Relaxed structures from a DFT study of Ru(cyclo[C(CHCH3)CHCHCHCH])(EtCp) adsorbed on Ru/Si-terminated CsCl-type RuSi(110)

They can include metastable forms and reference structures, such as a clean host or a free molecule. Learned potentials proposed many of the starting structures, and made any amorphous part.

A slab (C14H17Ru57Si56), relaxed in rev-vdW-DF2 with the first 56 atoms held:
144
Lattice="14.3579 0 0 -4.786 11.8446 0 0 0 27.5" pbc="T T F"
Si 3.59 0 6
Si 10.768 0 6
Ru 1.196 0.846 6
Ru 8.375 0.846 6
Si 5.982 1.692 6
Si 13.161 1.692 6
Ru 3.59 2.538 6
Ru 10.768 2.538 6
Si 1.196 3.384 6
Si 8.375 3.384 6
Ru -1.196 4.23 6
Ru 5.982 4.23 6
Si 3.59 5.076 6
Si 10.768 5.076 6
Ru 1.196 5.922 6
Ru 8.375 5.922 6
Si -1.196 6.768 6
Si 5.982 6.768 6
Ru 3.59 7.614 6
Ru 10.768 7.614 6
Si 1.197 8.46 6
Si 8.375 8.46 6
Ru -1.196 9.306 6
Ru 5.982 9.306 6
Si -3.59 10.152 6
Si 3.59 10.152 6
Ru 1.197 10.999 6
Ru 8.375 10.999 6
Si 0 0 8.072
Si 7.179 0 8.072
Ru 4.786 0.846 8.072
Ru 11.965 0.846 8.072
Si 2.393 1.692 8.072
Si 9.572 1.692 8.072
Ru 0 2.538 8.072
Ru 7.179 2.538 8.072
Si 4.786 3.384 8.072
Si 11.965 3.384 8.072
Ru 2.393 4.23 8.072
Ru 9.572 4.23 8.072
Si 0 5.076 8.072
Si 7.179 5.076 8.072
Ru -2.393 5.922 8.072
Ru 4.786 5.922 8.072
Si 2.393 6.768 8.072
Si 9.572 6.768 8.072
Ru 0 7.614 8.072
Ru 7.179 7.614 8.072
Si -2.393 8.46 8.072
Si 4.786 8.46 8.072
Ru 2.393 9.306 8.072
Ru 9.572 9.306 8.072
Si 0 10.152 8.072
Si 7.179 10.152 8.072
Ru -2.393 10.999 8.072
Ru 4.786 10.999 8.072
Ru 1.204 0.846 10.077
Ru 8.368 0.894 10.111
Ru 3.607 2.531 10.079
Ru 10.776 2.541 10.097
Ru -1.193 4.232 10.084
Ru 6.02 4.195 10.109
Ru 1.198 5.929 10.079
Ru 8.375 5.92 10.083
Ru 3.598 7.622 10.065
Ru 10.774 7.618 10.08
Ru -1.177 9.314 10.079
Ru 5.986 9.314 10.091
Ru 1.191 11.041 10.129
Ru 8.375 11.006 10.079
Si 10.759 0.003 10.187
Si 6.004 1.688 10.25
Si 13.172 1.696 10.167
Si 1.203 3.381 10.173
Si 8.405 3.391 10.204
Si 3.583 5.08 10.171
Si 10.775 5.084 10.18
Si -1.197 6.769 10.183
Si 5.983 6.77 10.173
Si 1.188 8.451 10.176
Si 8.372 8.452 10.183
Si -3.602 10.142 10.171
Si 3.581 10.157 10.191
Si -1.219 11.834 10.186
Ru 11.998 0.855 12.108
Ru 0.009 2.539 12.116
Ru 2.374 4.237 12.11
Ru 9.601 4.267 12.125
Ru -2.385 5.93 12.121
Ru 4.783 5.922 12.097
Ru -0.018 7.601 12.126
Ru 7.173 7.602 12.122
Ru 2.368 9.251 12.105
Ru 9.558 9.301 12.117
Ru -2.43 10.946 12.106
Ru 4.779 10.989 12.116
Ru 4.715 0.875 12.183
Si 4.751 3.417 12.231
Si 7.16 5.074 12.219
Si 4.776 8.447 12.24
Si 7.183 10.144 12.21
Si 0.014 0.002 12.294
Si 2.332 1.682 12.311
Si 9.641 1.728 12.338
Ru 7.167 2.556 12.264
Si 11.991 3.408 12.268
Si -0.012 5.069 12.305
Si 2.373 6.741 12.302
Si 9.592 6.803 12.316
Si -2.412 8.438 12.323
Si -0.017 10.121 12.251
Si 2.277 11.709 12.423
Ru 8.365 0.777 14.226
H 11.938 0.979 14.366
C 4.612 1.101 14.445
C 6.698 2.657 14.377
C 5.252 2.41 14.6
H 5.164 0.195 14.718
H 5.624 10.397 14.651
C 3.237 1.279 14.89
H 7.006 1.622 14.898
H 2.525 0.466 15.027
H 8.328 3.951 15.038
H 6.741 4.742 14.958
C 4.272 3.316 15.057
C 5.001 11.143 15.136
C 3.046 2.613 15.232
C 7.255 3.8 15.215
H 4.424 4.379 15.238
H 11.165 3.229 15.295
C 11.639 1.111 15.44
H 2.106 3.063 15.549
H 3.079 10.015 15.486
C 10.254 0.586 15.609
H 12.873 2.879 15.627
C 3.672 10.915 15.63
C 11.844 2.561 15.848
H 12.333 0.446 15.987
C 8.078 0.244 16.339
C 9.187 1.179 16.323
H 7.085 3.624 16.294
H 7.124 0.403 16.84
H 9.204 2.154 16.802
H 11.668 2.705 16.925

A slab (C14H17Ru57Si56), relaxed in rev-vdW-DF2 with the first 56 atoms held:
144
Lattice="14.3579 0 0 -4.786 11.8446 0 0 0 27.5" pbc="T T F"
Si 3.59 0 6
Si 10.768 0 6
Ru 1.196 0.846 6
Ru 8.375 0.846 6
Si 5.982 1.692 6
Si 13.161 1.692 6
Ru 3.59 2.538 6
Ru 10.768 2.538 6
Si 1.196 3.384 6
Si 8.375 3.384 6
Ru -1.196 4.23 6
Ru 5.982 4.23 6
Si 3.59 5.076 6
Si 10.768 5.076 6
Ru 1.196 5.922 6
Ru 8.375 5.922 6
Si -1.196 6.768 6
Si 5.982 6.768 6
Ru 3.59 7.614 6
Ru 10.768 7.614 6
Si 1.197 8.46 6
Si 8.375 8.46 6
Ru -1.196 9.306 6
Ru 5.982 9.306 6
Si -3.59 10.152 6
Si 3.59 10.152 6
Ru 1.197 10.999 6
Ru 8.375 10.999 6
Si 0 0 8.072
Si 7.179 0 8.072
Ru 4.786 0.846 8.072
Ru 11.965 0.846 8.072
Si 2.393 1.692 8.072
Si 9.572 1.692 8.072
Ru 0 2.538 8.072
Ru 7.179 2.538 8.072
Si 4.786 3.384 8.072
Si 11.965 3.384 8.072
Ru 2.393 4.23 8.072
Ru 9.572 4.23 8.072
Si 0 5.076 8.072
Si 7.179 5.076 8.072
Ru -2.393 5.922 8.072
Ru 4.786 5.922 8.072
Si 2.393 6.768 8.072
Si 9.572 6.768 8.072
Ru 0 7.614 8.072
Ru 7.179 7.614 8.072
Si -2.393 8.46 8.072
Si 4.786 8.46 8.072
Ru 2.393 9.306 8.072
Ru 9.572 9.306 8.072
Si 0 10.152 8.072
Si 7.179 10.152 8.072
Ru -2.393 10.999 8.072
Ru 4.786 10.999 8.072
Ru 1.202 0.857 10.087
Ru 8.355 0.882 10.115
Ru 3.598 2.547 10.085
Ru 10.746 2.569 10.104
Ru -1.205 4.225 10.086
Ru 6.007 4.205 10.109
Ru 1.192 5.914 10.089
Ru 8.396 5.894 10.104
Ru 3.586 7.61 10.083
Ru 10.765 7.612 10.084
Ru -1.195 9.309 10.083
Ru 5.98 9.31 10.076
Ru 1.209 10.999 10.084
Ru 8.386 10.996 10.081
Si 5.971 1.684 10.205
Si 13.165 1.693 10.182
Si 1.195 3.384 10.187
Si 8.37 3.383 10.25
Si 3.585 5.077 10.184
Si 10.785 5.089 10.204
Si -1.193 6.773 10.18
Si 5.977 6.772 10.181
Si 1.197 8.457 10.185
Si 8.376 8.465 10.181
Si 3.592 10.144 10.184
Si -3.591 10.151 10.188
Si -1.204 11.838 10.174
Si 5.988 11.837 10.18
Ru 4.751 0.811 12.115
Ru 11.983 0.833 12.111
Ru -0.006 2.542 12.127
Ru 2.39 4.226 12.128
Ru -2.366 5.945 12.122
Ru 4.782 5.921 12.119
Ru 0.004 7.62 12.122
Ru 7.171 7.636 12.111
Ru 2.396 9.291 12.125
Ru 9.572 9.294 12.127
Ru -2.403 10.997 12.121
Ru 4.781 10.998 12.116
Si 9.62 1.667 12.2
Ru 7.152 2.54 12.222
Si 4.753 3.381 12.236
Ru 9.575 4.242 12.248
Si 7.174 5.126 12.231
Si 2.366 11.799 12.23
Si 2.373 1.683 12.302
Si 11.973 3.384 12.26
Si 0.012 5.083 12.293
Si 2.386 6.758 12.296
Si 9.562 6.774 12.259
Si -2.386 8.476 12.303
Si 4.784 8.46 12.296
Si -0.014 10.133 12.314
Si 7.177 10.16 12.303
Si -4.778 11.838 12.293
H 7.857 1.602 14.479
C 9.49 4.089 14.492
C 7.359 2.565 14.624
H 10.083 3.177 14.666
C 8.088 3.815 14.87
H 11.173 5.382 14.981
H 9.607 6.206 15.063
H 5.245 1.941 15.16
C 6.021 2.704 15.181
C 10.116 5.248 15.257
C 7.147 4.712 15.488
C 5.892 4.04 15.665
H 7.35 5.745 15.76
H 2.613 11.584 15.758
H 4.989 4.481 16.081
H 3.645 10.17 16.055
H 10.063 5.058 16.347
H 9.765 0.364 16.513
C 3.158 11.03 16.537
Ru 7.441 2.959 16.793
C 8.978 0.073 17.23
H 2.416 10.638 17.249
H 10.189 2.712 17.786
C 8.424 1.318 17.863
H 4.705 11.332 18.016
C 9.155 2.539 18.079
H 6.301 0.78 18.394
C 7.104 1.513 18.399
C 8.291 3.48 18.729
C 7.019 2.843 18.926
H 8.552 4.492 19.027
H 6.148 3.289 19.399

A slab (C14H17Ru57Si56), relaxed in rev-vdW-DF2 with the first 56 atoms held:
144
Lattice="14.3579 0 0 -4.786 11.8446 0 0 0 27.5" pbc="T T F"
Si 3.59 0 6
Si 10.768 0 6
Ru 1.196 0.846 6
Ru 8.375 0.846 6
Si 5.982 1.692 6
Si 13.161 1.692 6
Ru 3.59 2.538 6
Ru 10.768 2.538 6
Si 1.196 3.384 6
Si 8.375 3.384 6
Ru -1.196 4.23 6
Ru 5.982 4.23 6
Si 3.59 5.076 6
Si 10.768 5.076 6
Ru 1.196 5.922 6
Ru 8.375 5.922 6
Si -1.196 6.768 6
Si 5.982 6.768 6
Ru 3.59 7.614 6
Ru 10.768 7.614 6
Si 1.197 8.46 6
Si 8.375 8.46 6
Ru -1.196 9.306 6
Ru 5.982 9.306 6
Si -3.59 10.152 6
Si 3.59 10.152 6
Ru 1.197 10.999 6
Ru 8.375 10.999 6
Si 0 0 8.072
Si 7.179 0 8.072
Ru 4.786 0.846 8.072
Ru 11.965 0.846 8.072
Si 2.393 1.692 8.072
Si 9.572 1.692 8.072
Ru 0 2.538 8.072
Ru 7.179 2.538 8.072
Si 4.786 3.384 8.072
Si 11.965 3.384 8.072
Ru 2.393 4.23 8.072
Ru 9.572 4.23 8.072
Si 0 5.076 8.072
Si 7.179 5.076 8.072
Ru -2.393 5.922 8.072
Ru 4.786 5.922 8.072
Si 2.393 6.768 8.072
Si 9.572 6.768 8.072
Ru 0 7.614 8.072
Ru 7.179 7.614 8.072
Si -2.393 8.46 8.072
Si 4.786 8.46 8.072
Ru 2.393 9.306 8.072
Ru 9.572 9.306 8.072
Si 0 10.152 8.072
Si 7.179 10.152 8.072
Ru -2.393 10.999 8.072
Ru 4.786 10.999 8.072
Ru 8.384 0.848 10.078
Ru 1.207 0.858 10.065
Ru 3.6 2.545 10.08
Ru 10.796 2.538 10.078
Ru 5.992 4.238 10.073
Ru 8.394 5.929 10.08
Ru 1.179 5.97 10.137
Ru 3.585 7.618 10.088
Ru 10.805 7.58 10.128
Ru -1.153 9.273 10.118
Ru 5.983 9.3 10.086
Ru 1.192 11.004 10.082
Ru 8.373 11.009 10.071
Si 3.593 0.011 10.17
Si 5.983 1.688 10.178
Si 13.15 1.671 10.178
Si 1.193 3.381 10.187
Si 8.37 3.375 10.161
Ru -1.21 4.288 10.156
Si 3.587 5.076 10.183
Si 10.762 5.07 10.208
Si 5.995 6.771 10.166
Si 1.218 8.471 10.179
Si 8.365 8.463 10.176
Si -3.604 10.172 10.166
Si 3.587 10.154 10.174
Si 5.977 11.84 10.184
Si -1.179 6.765 10.262
Ru 4.784 0.848 12.122
Ru 11.938 0.819 12.133
Ru -0.033 2.481 12.104
Ru 7.178 2.539 12.111
Ru 2.401 4.193 12.104
Ru 9.54 4.165 12.1
Ru 4.819 5.945 12.09
Ru 7.186 7.604 12.125
Si -2.441 8.534 12.141
Ru 2.388 9.331 12.115
Ru 9.531 9.332 12.101
Ru -2.394 11.01 12.093
Ru 4.776 10.986 12.116
Si 2.382 1.682 12.245
Si 4.816 3.388 12.202
Si 11.944 3.351 12.229
Si 9.506 6.745 12.226
Si 0 10.174 12.243
Si 7.192 0.039 12.308
Si 9.543 1.648 12.324
Si 7.172 5.067 12.331
Ru 11.894 5.945 12.347
Si 2.463 6.805 12.296
Ru -0.04 7.596 12.289
Si 4.812 8.475 12.293
Si 7.141 10.133 12.319
Si 9.553 11.816 12.317
Si -0.034 4.921 12.419
Ru 1.292 5.854 14.241
C -2.065 6.818 14.442
C -0.612 7.245 14.361
C 11.888 5.451 14.537
H 3.477 3.779 14.636
H -1.643 4.751 14.723
H 10.273 4.057 14.924
H 4.208 6.357 14.939
C -2.787 7.981 14.924
C -0.572 8.572 14.911
H 2.647 9.08 14.92
H 9.782 5.76 15.024
H -0.173 6.345 15.01
C 2.89 4.546 15.13
H 10.494 8.019 15.079
H 0.336 9.146 15.078
C 10.605 5.062 15.229
C -1.887 8.998 15.212
C 3.296 5.914 15.339
H -2.157 9.994 15.559
H 4.185 8.682 15.7
C 1.659 4.332 15.822
H 1.105 3.399 15.881
C 3.142 8.969 15.901
C 2.341 6.565 16.165
H 10.77 5.038 16.322
C 1.314 5.58 16.432
H 3.155 9.954 16.389
C 2.424 7.935 16.766
H 0.432 5.758 17.049
H 1.405 8.279 17.009
H 2.947 7.848 17.738

A slab (C14H17Ru57Si56), relaxed in rev-vdW-DF2 with the first 56 atoms held:
144
Lattice="14.3579 0 0 -4.786 11.8446 0 0 0 27.5" pbc="T T F"
Si 3.59 0 6
Si 10.768 0 6
Ru 1.196 0.846 6
Ru 8.375 0.846 6
Si 5.982 1.692 6
Si 13.161 1.692 6
Ru 3.59 2.538 6
Ru 10.768 2.538 6
Si 1.196 3.384 6
Si 8.375 3.384 6
Ru -1.196 4.23 6
Ru 5.982 4.23 6
Si 3.59 5.076 6
Si 10.768 5.076 6
Ru 1.196 5.922 6
Ru 8.375 5.922 6
Si -1.196 6.768 6
Si 5.982 6.768 6
Ru 3.59 7.614 6
Ru 10.768 7.614 6
Si 1.197 8.46 6
Si 8.375 8.46 6
Ru -1.196 9.306 6
Ru 5.982 9.306 6
Si -3.59 10.152 6
Si 3.59 10.152 6
Ru 1.197 10.999 6
Ru 8.375 10.999 6
Si 0 0 8.072
Si 7.179 0 8.072
Ru 4.786 0.846 8.072
Ru 11.965 0.846 8.072
Si 2.393 1.692 8.072
Si 9.572 1.692 8.072
Ru 0 2.538 8.072
Ru 7.179 2.538 8.072
Si 4.786 3.384 8.072
Si 11.965 3.384 8.072
Ru 2.393 4.23 8.072
Ru 9.572 4.23 8.072
Si 0 5.076 8.072
Si 7.179 5.076 8.072
Ru -2.393 5.922 8.072
Ru 4.786 5.922 8.072
Si 2.393 6.768 8.072
Si 9.572 6.768 8.072
Ru 0 7.614 8.072
Ru 7.179 7.614 8.072
Si -2.393 8.46 8.072
Si 4.786 8.46 8.072
Ru 2.393 9.306 8.072
Ru 9.572 9.306 8.072
Si 0 10.152 8.072
Si 7.179 10.152 8.072
Ru -2.393 10.999 8.072
Ru 4.786 10.999 8.072
Ru 1.202 0.839 10.078
Ru 8.385 0.823 10.069
Ru 10.767 2.542 10.078
Ru -1.199 4.244 10.072
Ru 5.977 4.21 10.089
Ru 1.219 5.891 10.096
Ru 8.358 5.917 10.082
Ru 3.583 7.611 10.081
Ru 10.763 7.609 10.079
Ru -1.182 9.303 10.058
Ru 5.975 9.308 10.076
Ru 1.169 11.045 10.11
Ru 8.376 11.001 10.082
Si 3.588 0.005 10.211
Si 5.999 1.693 10.229
Si 13.146 1.686 10.159
Ru 3.57 2.548 10.21
Si 1.203 3.387 10.194
Si 8.378 3.371 10.177
Si 3.588 5.082 10.24
Si 10.781 5.077 10.171
Si -1.193 6.78 10.173
Si 5.977 6.777 10.177
Si 1.198 8.462 10.172
Si 8.375 8.468 10.175
Si -3.596 10.142 10.153
Si 3.594 10.15 10.179
Si 5.974 11.84 10.182
Ru 11.949 0.844 12.114
Ru -0.049 2.523 12.07
Ru 7.254 2.504 12.127
Ru 9.595 4.252 12.095
Ru -2.379 5.935 12.117
Ru 4.83 5.949 12.13
Ru -0.011 7.639 12.113
Ru 7.191 7.65 12.102
Ru 2.397 9.311 12.108
Ru 9.578 9.311 12.117
Ru -2.421 10.911 12.088
Ru 4.794 10.985 12.128
Si -0.045 5.106 12.223
Si 2.406 6.812 12.249
Si 9.593 6.805 12.244
Si 0.01 10.146 12.212
Si 7.195 0.003 12.251
Ru 4.792 0.832 12.254
Si 2.283 1.542 12.312
Si 9.601 1.693 12.286
Si 11.954 3.388 12.31
Ru 2.292 4.341 12.294
Si 7.229 5.137 12.258
Si -2.409 8.416 12.35
Si 4.788 8.466 12.3
Si 7.197 10.173 12.308
Si 9.523 11.815 12.285
Si 4.944 3.443 12.386
C 2.414 1.866 14.241
Ru 6.273 4.259 14.249
C 3.908 1.905 14.344
C 1.95 3.29 14.341
C 3.047 4.151 14.434
C 4.75 0.799 14.553
C 4.312 3.35 14.626
H 0.929 3.533 14.641
H 9.175 5.126 14.627
H 1.879 1.125 14.85
H 5.782 1.074 14.809
H 2.99 5.17 14.817
H -1.518 11.058 14.827
H 0.16 10.552 15.109
C 8.257 4.895 15.166
C -0.545 11.388 15.223
H 7.238 6.892 15.267
H 4.365 6.967 15.331
C 7.235 5.834 15.519
H 8.475 2.697 15.589
H 4.492 3.336 15.716
C 7.902 3.614 15.691
C 6.242 5.155 16.3
H -0.671 11.574 16.308
C 6.681 3.777 16.397
C 4.599 7.09 16.4
H 5.369 7.873 16.476
H 6.16 2.983 16.931
H 3.7 7.458 16.913
H 4.246 5.048 17.049
C 5.077 5.774 17.013
H 5.363 5.94 18.068
